Relaxed structures: Fm-3m ZrN(100) on R32 Ni3S2(10-11)

8 cells of ZrN(100) on 5 of Ni3S2(10-11), with [010] along [2-31-1]; the film is strained by −1.4% and −2.3% in the plane and +0.8% along its normal. The learned potential PET-MAD placed the film on the substrate, for up to three pairs of terminations. DFT then relaxed up to 6 Å on each side of the interface, with the rest of the substrate held and the rest of the film rigid, and the same atoms of each slab alone.

The strained slab of Fm-3m ZrN(100) alone (48 N and 48 Zr atoms), relaxed in r2SCAN+rVV10:
96
Lattice="-8.0037 4.0212 0 -4.0993 -8.0423 0 0 0 25.6" pbc="T T F"
N -6.58 -6.553 6.972
N -3.554 -5.548 6.972
N -10.582 -4.543 6.972
N -7.556 -3.538 6.972
N -4.53 -2.532 6.972
N -1.505 -1.527 6.972
N -8.532 -0.522 6.972
N -5.506 0.484 6.972
Zr -4.579 -7.559 7.141
Zr -8.581 -5.548 7.141
Zr -5.555 -4.543 7.141
Zr -2.53 -3.537 7.141
Zr -9.557 -2.532 7.141
Zr -6.531 -1.527 7.141
Zr -3.506 -0.521 7.141
Zr -7.508 1.489 7.141
N -4.579 -7.559 9.33
N -8.581 -5.548 9.33
N -5.555 -4.543 9.33
N -2.53 -3.537 9.33
N -9.557 -2.532 9.33
N -6.531 -1.527 9.33
N -3.506 -0.522 9.33
N -7.508 1.489 9.33
Zr -6.58 -6.553 9.371
Zr -3.554 -5.548 9.371
Zr -10.582 -4.543 9.371
Zr -7.556 -3.538 9.371
Zr -4.531 -2.532 9.371
Zr -1.504 -1.527 9.371
Zr -8.532 -0.521 9.371
Zr -5.507 0.484 9.371
Zr -4.579 -7.559 11.646
N -6.58 -6.554 11.646
Zr -8.581 -5.548 11.646
N -3.554 -5.548 11.646
N -10.582 -4.543 11.646
Zr -5.555 -4.543 11.646
N -7.556 -3.538 11.646
Zr -2.53 -3.538 11.646
Zr -9.557 -2.532 11.646
N -4.53 -2.532 11.646
Zr -6.532 -1.527 11.646
N -1.505 -1.527 11.646
N -8.532 -0.522 11.646
Zr -3.506 -0.522 11.646
N -5.507 0.484 11.646
Zr -7.508 1.489 11.646
N -4.579 -7.559 13.954
Zr -6.58 -6.554 13.954
N -8.581 -5.548 13.954
Zr -3.554 -5.548 13.954
Zr -10.582 -4.543 13.954
N -5.555 -4.543 13.954
Zr -7.556 -3.538 13.954
N -2.53 -3.538 13.954
N -9.557 -2.532 13.954
Zr -4.53 -2.532 13.954
N -6.532 -1.527 13.954
Zr -1.505 -1.527 13.954
Zr -8.532 -0.522 13.954
N -3.506 -0.522 13.954
Zr -5.507 0.484 13.954
N -7.508 1.489 13.954
Zr -4.581 -7.56 16.243
Zr -8.583 -5.55 16.243
Zr -5.557 -4.544 16.243
Zr -2.531 -3.539 16.243
Zr -9.559 -2.534 16.243
Zr -6.533 -1.528 16.243
Zr -3.507 -0.523 16.243
Zr -7.509 1.487 16.243
N -6.58 -6.554 16.275
N -3.554 -5.549 16.275
N -10.582 -4.544 16.275
N -7.556 -3.538 16.275
N -4.53 -2.533 16.275
N -1.504 -1.528 16.275
N -8.532 -0.523 16.275
N -5.506 0.483 16.275
Zr -6.58 -6.553 18.443
Zr -3.554 -5.548 18.443
Zr -10.582 -4.542 18.443
Zr -7.556 -3.537 18.443
Zr -4.53 -2.532 18.443
Zr -1.504 -1.526 18.443
Zr -8.532 -0.521 18.443
Zr -5.506 0.484 18.443
N -4.577 -7.557 18.663
N -8.579 -5.546 18.663
N -5.553 -4.541 18.663
N -2.528 -3.536 18.663
N -9.555 -2.531 18.663
N -6.529 -1.525 18.663
N -3.504 -0.52 18.663
N -7.506 1.491 18.663
